Relaxed structures from a DFT study of the aqueous equilibrium [Ge(OH)4] + C2H4O2 ⇌ [Ge(C2H3O2)(OH)3(H2O)]; ligand, in any protonation state: acetate

They can include metastable forms and fragments. Learned potentials proposed many of the starting structures.

A dissolved species (1 Ge, 4 H and 4 O atoms, singlet), relaxed in B3LYP-D4 in a continuum of water:
9
pbc="F F F"
Ge 0.003 0 0
O -0.307 1.73 0.242
O -1.125 -0.698 1.178
O 1.692 -0.483 0.25
O -0.251 -0.549 -1.668
H 0.2 2.289 -0.37
H -1.073 -1.667 1.211
H 2.007 -0.272 1.144
H -1.147 -0.35 -1.988

A dissolved species (1 Ge, 4 H and 4 O atoms, singlet), relaxed in B3LYP-D4 in a continuum of water:
9
pbc="F F F"
Ge -0.091 0.044 -0.112
O -1.584 0.264 0.82
O 0.019 -1.516 -0.951
O 1.375 0.172 0.887
O -0.263 1.313 -1.334
H 1.372 0.968 1.446
H 0.495 1.35 -1.941
H 0.331 -2.234 -0.376
H -1.654 -0.36 1.562

A dissolved species (1 Ge, 4 H and 4 O atoms, singlet), relaxed in B3LYP-D4 in a continuum of water:
9
pbc="F F F"
Ge -0.149 -0.012 0.06
O -1.769 0.661 -0.172
O 0.371 0.347 1.717
O 0.895 0.721 -1.18
O -0.268 -1.778 -0.064
H -2.049 0.653 -1.103
H 0.594 1.284 1.848
H 1.792 0.347 -1.188
H 0.582 -2.224 0.082

A dissolved species with 12 outer waters (1 Ge, 28 H and 16 O atoms, singlet), relaxed in B3LYP-D4 in a continuum of water:
45
pbc="F F F"
Ge 0.863 0.371 0.377
O 0.838 2.141 0.33
O -0.046 0 1.864
O 2.501 -0.309 0.403
O 0.144 -0.363 -1.068
H 1.243 2.497 -0.515
H -0.178 -0.993 1.969
H 3.025 0.027 1.184
H -0.851 -0.365 -1.023
O -2.684 0.919 1.488
H -1.796 0.606 1.77
H -2.479 1.753 1.002
O 0.059 1.873 -3.711
H -0.081 2.369 -4.532
H -0.836 1.795 -3.302
O -2.381 1.662 -2.453
H -3.182 1.866 -2.959
H -2.543 0.788 -2.03
O 2.098 -3.101 0.72
H 2.367 -2.159 0.656
H 1.641 -3.257 -0.135
O -1.937 -3.179 -0.208
H -2.475 -3.978 -0.318
H -1.15 -3.295 -0.795
O -2.555 -0.557 -0.834
H -2.703 -0.107 0.036
H -2.508 -1.521 -0.641
O -1.805 3.062 -0.07
H -2.024 2.664 -0.94
H -0.867 2.81 0.081
O 0.451 -3.034 -1.552
H 0.624 -3.243 -2.482
H 0.427 -2.046 -1.491
O 1.819 3.024 -1.987
H 1.756 3.988 -2.07
H 1.173 2.66 -2.647
O -0.318 -2.63 2.037
H 0.555 -2.881 1.649
H -0.967 -2.872 1.339
O 3.776 0.627 2.58
H 2.997 0.713 3.187
H 4.346 -0.04 2.992
O 1.454 0.892 4.02
H 0.845 0.552 3.322
H 1.366 0.269 4.757

A dissolved species (2 C, 4 H and 2 O atoms, singlet), relaxed in B3LYP-D4 in a continuum of water:
8
pbc="F F F"
O 0.624 -1.153 0.966
C 0.738 -0.022 0.252
C -0.491 0.455 -0.468
O 1.813 0.551 0.243
H -1.241 0.767 0.278
H -0.244 1.303 -1.117
H -0.93 -0.365 -1.058
H -0.269 -1.536 0.904

A dissolved species with 12 outer waters (2 C, 28 H and 14 O atoms, singlet), relaxed in B3LYP-D4 in a continuum of water:
44
pbc="F F F"
O -1.816 1.159 -0.356
C -2.61 1.816 -1.184
C -4.057 1.771 -0.787
O -2.193 2.405 -2.179
H -4.675 2.309 -1.515
H -4.383 0.722 -0.713
H -4.172 2.222 0.211
H -0.816 1.185 -0.6
O 3.261 -2.163 0.175
H 2.46 -1.948 -0.369
H 3.813 -1.366 0.135
O 0.676 0.08 2.997
H 1.112 -0.794 2.854
H -0.248 -0.04 2.676
O 1.885 1.956 1.424
H 2.843 1.814 1.477
H 1.488 1.275 2.027
O -0.055 -1.922 -3.639
H -1.018 -2.015 -3.587
H 0.249 -1.851 -2.697
O -1.871 -0.36 1.959
H -2.034 0.216 1.182
H -2.678 -0.332 2.493
O 0.854 0.975 5.597
H 0.467 0.293 6.166
H 0.766 0.616 4.681
O 0.461 2.461 -3.145
H 0.52 1.739 -3.817
H -0.485 2.484 -2.883
O -0.567 -2.651 1.002
H 0.211 -2.683 1.601
H -1.107 -1.908 1.349
O 0.6 0.387 -4.965
H 0.379 -0.455 -4.492
H 1.492 0.249 -5.319
O 1.813 -2.372 2.465
H 2.45 -2.321 1.705
H 2.231 -2.929 3.139
O 0.891 -1.618 -1.102
H 0.835 -0.636 -1.002
H 0.3 -1.983 -0.396
O 0.695 1.089 -0.838
H 1.206 1.483 -0.083
H 0.826 1.642 -1.65

A dissolved species (2 C, 1 Ge, 6 H and 5 O atoms, singlet), relaxed in B3LYP-D4 in a continuum of water:
14
pbc="F F F"
Ge -0.43 -0.185 -1.413
O -0.53 -0.439 0.396
C 0.389 0.191 1.135
C 0.258 -0.058 2.604
O 1.24 0.895 0.608
H 1.029 0.492 3.157
H 0.349 -1.138 2.796
H -0.745 0.251 2.938
O -0.76 1.497 -1.847
O 1.061 -0.863 -2.079
O -1.787 -1.185 -1.917
H -0.012 2.085 -1.648
H 1.844 -0.334 -1.849
H -1.904 -1.21 -2.881

A dissolved species (2 C, 1 Ge, 8 H and 6 O atoms, singlet), relaxed in B3LYP-D4 in a continuum of water:
17
pbc="F F F"
Ge 1.114 0.643 0.507
O -0.586 -0.085 0.259
C -1.192 -0.588 -0.8
C -2.648 -0.87 -0.577
O -0.621 -0.806 -1.872
H -3.094 -1.326 -1.468
H -2.761 -1.537 0.291
H -3.163 0.073 -0.336
O 1.644 1.876 -0.669
O 2.198 -0.361 1.518
O 0.529 1.833 1.758
O 1.802 -0.655 -0.991
H 1.003 -0.814 -1.575
H 2.216 -0.014 2.425
H 1.419 2.759 -0.334
H 2.058 -1.524 -0.636
H 0.082 1.397 2.5

A dissolved species (2 C, 1 Ge, 6 H and 5 O atoms, singlet), relaxed in B3LYP-D4 in a continuum of water:
14
pbc="F F F"
Ge 0.614 1.346 0.061
O -0.227 -0.168 0.635
C -0.557 -1.107 -0.262
C -1.244 -2.291 0.344
O -0.303 -0.968 -1.449
H -1.466 -3.041 -0.424
H -2.174 -1.958 0.829
H -0.602 -2.724 1.128
O 1.022 2.25 1.518
O -0.635 2.219 -0.828
O 2.116 0.992 -0.801
H -0.341 3.097 -1.125
H 1.829 1.926 1.951
H 1.969 0.426 -1.578

A dissolved species (2 C, 1 Ge, 10 H and 7 O atoms, singlet), relaxed in B3LYP-D4 in a continuum of water:
20
pbc="F F F"
Ge 0.538 -1.054 -0.36
O -0.291 0.748 -0.106
C -0.881 1.254 0.926
C -1.513 2.602 0.708
O -0.94 0.687 2.039
H -2.298 2.508 -0.058
H -0.757 3.301 0.319
H -1.944 2.991 1.638
O -1.18 -1.655 -0.497
O 0.424 -0.57 -2.403
O 0.51 -1.337 1.638
O 2.17 -0.228 -0.338
O 1.263 -2.697 -0.707
H -0.485 -0.411 -2.713
H 2.072 0.711 -0.121
H 1.392 -1.229 2.037
H -1.175 -2.618 -0.611
H -0.078 -0.573 1.995
H 0.942 0.215 -2.654
H 2.231 -2.645 -0.732

A dissolved species (2 C, 1 Ge, 6 H and 5 O atoms, singlet), relaxed in B3LYP-D4 in a continuum of water:
14
pbc="F F F"
Ge -0.374 -0.458 1.445
O 0.369 -0.592 -0.229
C 0.123 0.419 -1.069
C 0.757 0.256 -2.415
O -0.564 1.37 -0.72
H 0.419 -0.69 -2.865
H 0.501 1.101 -3.064
H 1.85 0.189 -2.292
O 0.324 0.91 2.321
O 0.046 -1.945 2.282
O -2.134 -0.534 1.357
H -2.513 0.214 0.867
H 0.213 1.751 1.845
H 0.983 -1.991 2.535

A dissolved species (2 C, 1 Ge, 8 H and 6 O atoms, singlet), relaxed in B3LYP-D4 in a continuum of water:
17
pbc="F F F"
Ge 0.235 -0.916 -0.151
O 0.307 0.902 0.374
C -0.551 1.863 0.122
C -0.173 3.188 0.721
O -1.579 1.701 -0.544
H 0.829 3.477 0.368
H -0.904 3.96 0.455
H -0.116 3.086 1.816
O 0.181 -1.45 1.548
O 1.83 -0.798 -0.935
O 0.26 -3.014 -0.779
O -1.253 -0.91 -1.121
H 0.891 -3.604 -0.331
H 0.177 -2.417 1.632
H -1.61 0.01 -1.068
H 2.082 -1.621 -1.383
H -0.605 -3.457 -0.726

A dissolved species (2 C, 1 Ge, 8 H and 6 O atoms, singlet), relaxed in B3LYP-D4 in a continuum of water:
17
pbc="F F F"
Ge -0.357 0.79 -0.406
O 0.598 -0.367 0.748
C 0.544 -1.677 0.823
C 1.466 -2.267 1.853
O -0.198 -2.369 0.118
H 2.501 -1.96 1.634
H 1.391 -3.36 1.862
H 1.208 -1.863 2.844
O -1.427 -0.375 -1.214
O -1.479 2.198 -1.66
O 1.148 1.313 -1.204
O -0.943 1.752 0.972
H -1.602 1.899 -2.578
H 0.995 1.985 -1.887
H -1.159 -1.267 -0.884
H -1.139 3.108 -1.717
H -1.548 2.459 0.698

A dissolved species with 12 outer waters (2 C, 1 Ge, 30 H and 17 O atoms, singlet), relaxed in B3LYP-D4 in a continuum of water:
50
pbc="F F F"
Ge 0.62 -1.543 -0.168
O 0.816 -2.601 1.316
C 1.73 -2.278 2.229
C 1.744 -3.186 3.419
O 2.473 -1.317 2.069
H 2.524 -2.88 4.126
H 1.916 -4.22 3.084
H 0.757 -3.159 3.905
O 0.156 0.089 0.316
O 2.069 -1.653 -1.156
O -0.77 -2.344 -0.89
H 0.921 0.719 0.491
H 2.404 -0.751 -1.419
H -0.921 -2.029 -1.826
O -1.131 -1.319 -3.328
H -0.514 -0.538 -3.404
H -0.959 -1.879 -4.1
O 2.75 0.859 -1.814
H 2.602 1.343 -0.965
H 3.646 1.084 -2.106
O -3.6 1.353 -0.757
H -3.25 1.021 0.104
H -3.678 0.557 -1.335
O -1.273 -5.01 -0.286
H -1.114 -4.072 -0.535
H -1.987 -5.302 -0.872
O -1.701 3.168 2.567
H -1.108 3.49 1.845
H -2.47 3.757 2.54
O -1.01 2.041 -1.316
H -0.641 1.296 -0.791
H -1.987 1.912 -1.227
O -2.305 0.613 1.611
H -1.444 0.363 1.213
H -2.136 1.506 1.993
O 3.162 1.242 2.994
H 3.027 0.285 2.837
H 4.122 1.35 3.082
O -3.734 -0.791 -2.517
H -2.824 -0.983 -2.844
H -4.019 -1.61 -2.085
O 0.008 3.798 0.488
H -0.416 3.287 -0.251
H 0.107 4.707 0.167
O 0.393 0.904 -3.404
H 1.257 0.857 -2.941
H -0.172 1.417 -2.78
O 2.029 1.921 0.599
H 1.449 2.715 0.653
H 2.483 1.811 1.47

A dissolved species with 12 outer waters (2 C, 1 Ge, 32 H and 18 O atoms, singlet), relaxed in B3LYP-D4 in a continuum of water:
53
pbc="F F F"
Ge -0.278 -0.528 0.61
O 0.706 -2.006 1.418
C 0.414 -3.27 1.493
C 1.377 -4.087 2.313
O -0.578 -3.781 0.945
H 2.405 -3.911 1.962
H 1.134 -5.155 2.257
H 1.324 -3.749 3.36
O -1.444 -1.602 -0.236
O -1.275 0.971 -0.251
O 1.26 -0.056 -0.179
O -0.625 0.077 2.244
H -1.309 0.952 -1.272
H 1.313 0.904 -0.438
H -1.288 -2.528 0.1
H -0.996 1.898 -0.003
H -1.151 0.924 2.296
O 1.741 -0.983 -2.715
H 2.561 -1.492 -2.801
H 1.652 -0.765 -1.756
O -1.648 -1.842 3.957
H -1.685 -1.437 4.836
H -1.281 -1.139 3.373
O 4.339 2.25 -0.094
H 4.993 2.167 -0.804
H 4.237 1.336 0.272
O -0.42 3.431 0.337
H 0.447 3.246 -0.107
H -0.848 4.117 -0.198
O -1.366 0.953 -2.84
H -1.308 -0.017 -3.025
H -0.499 1.301 -3.146
O -4.073 -0.895 0.212
H -4.54 -0.974 -0.633
H -3.139 -1.147 0.014
O 3.747 -0.224 0.959
H 2.833 -0.276 0.59
H 4.219 -0.976 0.57
O -1.995 2.376 2.514
H -2.844 2.161 2.053
H -1.489 2.917 1.878
O -0.947 -1.771 -2.982
H 0.027 -1.651 -2.997
H -1.158 -1.8 -2.022
O 1.748 2.497 -0.938
H 1.679 2.34 -1.907
H 2.711 2.498 -0.709
O -4.337 1.622 1.288
H -4.226 0.733 0.867
H -4.574 2.215 0.558
O 1.273 1.608 -3.492
H 1.572 0.674 -3.374
H 1.61 1.897 -4.354
